Relaxed crystal structures

Ca3YZn4 (P4/mmm), relaxed in r2SCAN:
{"group": "P4/mmm", "cell": {"a": 3.632, "c": 14.506}, "sites": [["Ca", "1a", 0, 0, 0], ["Ca", "2g", 0, 0, 0.2531], ["Y", "1b", 0, 0, 0.5], ["Zn", "2h", 0.5, 0.5, 0.1247], ["Zn", "2h", 0.5, 0.5, 0.3849]]}

Ca3YZn4 (Amm2), relaxed in r2SCAN:
{"group": "Amm2", "cell": {"a": 8.94, "b": 4.001, "c": 11.261}, "sites": [["Y", "2a", 0, 0, 0.139], ["Ca", "2b", 0.5, 0, 0.1443], ["Ca", "4c", 0.2497, 0, 0.8506], ["Zn", "2a", 0, 0, 0.4301], ["Zn", "2b", 0.5, 0, 0.4404], ["Zn", "4c", 0.2459, 0, 0.5634]]}

Y3Pd2Zn9 (Immm), relaxed in r2SCAN:
{"group": "Immm", "cell": {"a": 4.284, "b": 8.79, "c": 12.952}, "sites": [["Y", "2a", 0, 0, 0], ["Y", "4i", 0, 0, 0.3034], ["Pd", "4h", 0, 0.1945, 0.5], ["Zn", "2d", 0.5, 0, 0.5], ["Zn", "8l", 0, 0.2811, 0.1305], ["Zn", "8l", 0, 0.3582, 0.3331]]}

YCu4Zn4Ga4 (I4/mmm), relaxed in r2SCAN:
{"group": "I4/mmm", "cell": {"a": 8.59, "c": 5.123}, "sites": [["Y", "2a", 0, 0, 0], ["Cu", "8f", 0.25, 0.25, 0.25], ["Ga", "8i", 0.3477, 0, 0], ["Zn", "8j", 0.2831, 0.5, 0]]}
